Relaxed structures: Pnma YAlO3(100) on I-42d CuGaS2(110)

2 cells of YAlO3(100) on 2 of CuGaS2(110), with [010] along [1-10]; the film is strained by +2.0% and +1.2% in the plane and −1.1% along its normal. The learned potential PET-MAD placed the film on the substrate, for up to three pairs of terminations. DFT then relaxed up to 6 Å on each side of the interface, with the rest of the substrate held and the rest of the film rigid, and the same atoms of each slab alone.

The interface (28 Al, 24 Cu, 24 Ga, 84 O, 48 S and 28 Y atoms), relaxed in r2SCAN+rVV10:
236
Lattice="4.3727 6.0972 0 -8.5019 6.0972 0 0 0 53.76" pbc="T T F"
S -3.189 2.337 6.761
S -5.254 8.434 6.761
S -7.486 5.406 7.085
S -1.048 5.406 7.085
Cu -1.369 3.237 7.614
Ga -5.573 6.471 7.606
Ga 0.864 6.471 7.606
Cu -3.434 9.334 7.614
Cu -6.149 8.968 8.782
Cu 0.289 8.968 8.782
S 0.088 2.283 8.993
S -4.242 5.25 8.96
S 2.195 5.25 8.96
Ga -2.126 6.092 8.958
Ga 4.312 6.092 8.958
S -1.976 8.38 8.993
S -3.174 2.287 10.827
Ga -1.013 3.061 10.837
S -7.455 5.346 10.844
S -1.018 5.346 10.844
Cu -5.294 6.093 10.822
Cu 1.143 6.093 10.822
S -5.239 8.384 10.827
Ga -3.078 9.158 10.837
Cu 0 0 12.713
S 0.029 2.285 12.715
Ga -4.251 3.049 12.713
Ga 2.186 3.049 12.713
S -4.22 5.337 12.711
S 2.218 5.337 12.711
Cu -2.065 6.097 12.713
S -2.035 8.382 12.715
S -3.187 2.288 14.59
Cu -1.032 3.049 14.589
S -1.003 5.334 14.587
Ga -5.283 6.097 14.589
Ga 1.154 6.097 14.589
S -5.252 8.385 14.59
Cu -3.097 9.146 14.589
S -3.067 11.431 14.587
Ga 0 0 16.464
S 0.031 2.288 16.463
Cu -4.251 3.049 16.464
Cu 2.186 3.049 16.464
S -4.221 5.334 16.466
S 2.216 5.334 16.466
Ga -2.065 6.097 16.464
S -2.033 8.385 16.463
Ga -1.032 3.049 18.34
S -7.438 5.337 18.342
S -1.001 5.337 18.342
Cu -5.283 6.097 18.34
Cu 1.154 6.097 18.34
S -5.254 8.382 18.338
S 1.183 8.382 18.338
Ga -3.097 9.146 18.34
Cu 0 0 20.216
S 0.029 2.285 20.218
Ga -4.251 3.049 20.216
Ga 2.186 3.049 20.216
S -4.22 5.337 20.214
S 2.218 5.337 20.214
Cu -2.065 6.097 20.216
S -2.035 8.382 20.218
S -3.187 2.288 22.093
Cu -1.032 3.049 22.092
S -1.003 5.334 22.09
Ga -5.283 6.097 22.092
Ga 1.154 6.097 22.092
S -5.252 8.385 22.093
Cu -3.097 9.146 22.092
S -3.067 11.431 22.09
S 0.043 2.287 23.953
Cu 2.183 3.074 23.955
S -4.22 5.322 23.961
S 2.203 5.348 23.984
Ga -2.066 6.09 23.97
Ga 4.365 6.09 23.967
S -2.031 8.381 23.964
Cu 0.116 9.143 23.961
Ga -1.034 3.054 25.81
Cu -5.292 6.062 25.831
S -5.237 8.345 25.794
S 1.191 8.356 25.823
Ga -3.088 9.148 25.834
S -3.076 11.431 25.847
S -1.017 5.342 25.861
Cu 1.154 6.06 25.912
Ga -4.107 3.227 27.639
Ga -6.332 9.074 27.625
S -0.041 2.287 27.71
Cu -2.16 6.099 27.719
Cu 4.314 6.078 27.713
S -1.966 8.408 27.721
S 2.183 5.261 27.778
S -4.337 5.447 27.777
O -3.316 2.531 29.223
O -5.542 8.396 29.216
O -1.178 5.226 29.375
O -7.433 5.481 29.379
Y 0.779 6.265 29.939
Y -3.409 9.397 29.968
Y -1.247 3.193 30.4
Y -5.508 6.198 30.364
Al -0.133 0.141 30.506
O 0.576 1.875 30.517
Al 1.973 3.101 30.549
Al -2.279 6.122 30.504
Al -4.399 3.189 30.556
O -3.666 4.884 30.598
O -0.928 7.572 30.555
O -5.167 10.576 30.602
O 0.812 4.355 31.242
O 2.653 6.94 31.192
O -3.452 7.404 31.193
O -1.591 9.986 31.242
O -3.443 2.733 31.98
O -1.565 5.424 32.013
O -7.732 5.814 32.014
O -5.814 8.408 31.97
O -0.91 2.927 32.792
Y 3.106 4.673 32.804
O -5.16 5.967 32.807
Y -1.164 7.707 32.789
Al -0.146 4.671 32.933
Al -4.396 7.703 32.913
Al 2.063 7.731 32.917
Al -2.194 10.795 32.932
O 0.66 6.418 33.064
O -3.595 9.461 33.054
Y 0.921 1.612 33.197
Y -3.329 4.657 33.186
O 1.287 4.032 34.007
O 3.119 6.589 34.004
O -2.968 7.079 34.003
O -1.137 9.628 34.006
O -3.012 2.509 34.505
O -1.185 5.049 34.516
O -7.266 5.548 34.517
O -5.446 8.1 34.502
Y 1.003 6.167 35.318
Y -3.248 9.216 35.318
O 0.533 1.888 35.461
O -3.718 4.937 35.461
Al 1.984 3.155 35.57
Al -2.267 6.203 35.57
Al 4.17 6.204 35.569
Al -0.081 9.252 35.569
O -0.816 7.471 35.677
O -5.067 10.519 35.677
Y -1.284 3.193 35.816
Y -5.535 6.242 35.816
O 0.936 4.319 36.661
O 2.735 6.822 36.661
O -3.315 7.368 36.661
O -1.516 9.871 36.661
O -3.375 2.794 37.101
O -1.579 5.298 37.101
O -7.626 5.843 37.101
O -5.83 8.346 37.101
Y 3.026 4.717 37.948
Y -1.225 7.765 37.948
O -0.877 2.898 38.086
O -5.128 5.947 38.086
Al -0.142 4.68 38.193
Al -4.393 7.729 38.193
Al 2.044 7.728 38.193
Al -2.207 10.777 38.193
O 0.593 6.462 38.302
O -3.658 9.511 38.302
Y 0.941 1.594 38.444
Y -3.31 4.642 38.444
O 1.294 4.062 39.288
O 3.092 6.566 39.288
O -2.957 7.111 39.288
O -1.159 9.614 39.288
O -3.017 2.537 39.727
O -1.22 5.042 39.727
O -7.268 5.586 39.727
O -5.471 8.091 39.727
Y 1.003 6.167 40.571
Y -3.248 9.216 40.571
O 0.533 1.888 40.713
O -3.718 4.937 40.713
Al 1.984 3.155 40.822
Al -2.267 6.203 40.822
Al 4.17 6.204 40.822
Al -0.081 9.252 40.822
O -0.816 7.471 40.929
O -5.067 10.519 40.929
Y -1.284 3.193 41.069
Y -5.535 6.242 41.069
O 0.936 4.319 41.914
O 2.735 6.822 41.914
O -3.315 7.368 41.914
O -1.516 9.871 41.914
O -3.361 2.788 42.356
O -1.569 5.287 42.356
O -7.612 5.836 42.356
O -5.821 8.336 42.356
Y 3.036 4.709 43.176
Y -1.215 7.758 43.176
O -0.889 2.907 43.404
O -5.14 5.956 43.404
Al -0.134 4.704 43.472
Al 2.025 7.713 43.472
Al -4.385 7.752 43.472
Al -2.226 10.762 43.472
O 0.588 6.465 43.576
O -3.663 9.513 43.576
Y 0.986 1.564 43.73
Y -3.265 4.612 43.73
O 1.308 4.04 44.455
O 3.114 6.56 44.456
O -2.943 7.088 44.455
O -1.137 9.609 44.456
O -3.052 2.519 45.066
O -1.217 5.079 45.064
O -7.303 5.568 45.066
O -5.468 8.128 45.064
O 0.688 1.776 46.019
Al 1.938 3.313 45.99
O -3.563 4.825 46.019
Y 0.986 6.183 45.953
Al 4.006 6.197 45.99
Al -2.313 6.362 45.99
Y -3.265 9.232 45.953
Al -0.245 9.246 45.99
O -0.824 7.477 46.237
O -5.074 10.526 46.237
Y -1.091 3.054 46.295
Y -5.342 6.103 46.295
O 0.706 4.215 46.99
O 2.758 7.075 46.992
O -3.545 7.264 46.99
O -1.493 10.124 46.992

The strained slab of Pnma YAlO3(100) alone (28 Al, 84 O and 28 Y atoms), relaxed in r2SCAN+rVV10:
140
Lattice="4.3727 6.0972 0 -8.5019 6.0972 0 0 0 30.72" pbc="T T F"
O -3.041 2.281 6.582
O -0.989 5.142 6.582
O -7.292 5.33 6.582
O -5.24 8.191 6.582
O 0.548 1.873 7.319
O -3.703 4.922 7.318
Y 0.811 6.301 7.272
Y -3.439 9.35 7.271
O -0.973 7.58 7.539
O -5.223 10.629 7.539
Al -0.031 0.108 7.574
Al 2.034 2.987 7.574
Al -4.282 3.157 7.574
Y -1.258 3.169 7.596
Al -2.217 6.036 7.574
Y -5.509 6.218 7.596
O 0.934 4.267 8.484
O 2.777 6.837 8.484
O -3.317 7.316 8.484
O -1.475 9.886 8.484
O -3.4 2.792 9.111
O -1.588 5.317 9.11
O -7.651 5.84 9.111
O -5.839 8.366 9.111
Y 2.993 4.737 9.825
Y -1.259 7.786 9.824
O -0.872 2.892 9.979
O -5.123 5.94 9.979
Al -0.147 4.648 10.086
O 0.614 6.442 10.125
Al -4.398 7.697 10.086
Al 2.069 7.739 10.086
O -3.637 9.491 10.126
Al -2.181 10.787 10.087
Y 0.93 1.599 10.389
Y -3.321 4.648 10.389
O 1.29 4.059 11.184
O 3.088 6.566 11.183
O -2.96 7.108 11.184
O -1.162 9.614 11.183
O -3.011 2.514 11.658
O -1.201 5.039 11.658
O -7.262 5.563 11.658
O -5.452 8.088 11.658
Y 1.003 6.164 12.478
Y -3.248 9.212 12.478
O 0.532 1.885 12.62
O -3.719 4.933 12.62
Al 1.984 3.151 12.729
Al -2.267 6.2 12.729
Al 4.17 6.2 12.729
Al -0.081 9.249 12.729
O -0.816 7.467 12.836
O -5.067 10.516 12.836
Y -1.284 3.189 12.976
Y -5.535 6.238 12.976
O 0.935 4.315 13.821
O 2.735 6.819 13.821
O -3.315 7.364 13.821
O -1.516 9.868 13.821
O -3.375 2.791 14.261
O -1.579 5.294 14.261
O -7.626 5.839 14.261
O -5.83 8.343 14.261
Y 3.026 4.713 15.107
Y -1.225 7.762 15.107
O -0.877 2.895 15.246
O -5.128 5.944 15.246
Al -0.142 4.677 15.353
Al -4.393 7.725 15.353
Al 2.044 7.725 15.353
Al -2.207 10.774 15.353
O 0.593 6.458 15.462
O -3.658 9.507 15.462
Y 0.941 1.59 15.604
Y -3.31 4.639 15.604
O 1.294 4.059 16.448
O 3.092 6.562 16.448
O -2.957 7.107 16.448
O -1.159 9.611 16.448
O -3.017 2.534 16.887
O -1.22 5.039 16.886
O -7.268 5.582 16.887
O -5.471 8.087 16.886
Y 1.003 6.164 17.731
Y -3.248 9.212 17.731
O 0.532 1.885 17.873
O -3.719 4.933 17.873
Al 1.984 3.151 17.982
Al -2.267 6.2 17.982
Al 4.17 6.2 17.982
Al -0.081 9.249 17.982
O -0.816 7.467 18.089
O -5.067 10.516 18.089
Y -1.284 3.189 18.229
Y -5.535 6.238 18.229
O 0.935 4.315 19.073
O 2.735 6.819 19.073
O -3.315 7.364 19.073
O -1.516 9.868 19.073
O -3.361 2.784 19.515
O -1.57 5.284 19.515
O -7.612 5.833 19.515
O -5.821 8.332 19.515
Y 3.036 4.706 20.335
Y -1.215 7.754 20.335
O -0.889 2.904 20.564
Al -0.134 4.7 20.632
O -5.14 5.952 20.564
Al -4.385 7.749 20.632
Al 2.025 7.71 20.631
Al -2.226 10.759 20.631
O 0.588 6.461 20.736
O -3.663 9.51 20.736
Y 0.985 1.56 20.89
Y -3.266 4.609 20.89
O 1.307 4.036 21.614
O 3.114 6.557 21.616
O -2.944 7.085 21.614
O -1.137 9.605 21.616
O -3.052 2.516 22.225
O -1.218 5.076 22.223
O -7.303 5.564 22.225
O -5.468 8.124 22.223
Al 1.938 3.31 23.149
Y 0.986 6.18 23.113
Al 4.006 6.194 23.15
Al -2.313 6.359 23.149
Y -3.265 9.229 23.113
Al -0.245 9.243 23.15
O 0.688 1.773 23.179
O -3.563 4.822 23.179
O -0.824 7.474 23.397
O -5.075 10.523 23.397
Y -1.092 3.051 23.455
Y -5.343 6.099 23.455
O 0.706 4.212 24.15
O -3.545 7.26 24.15
O 2.758 7.072 24.152
O -1.493 10.121 24.152
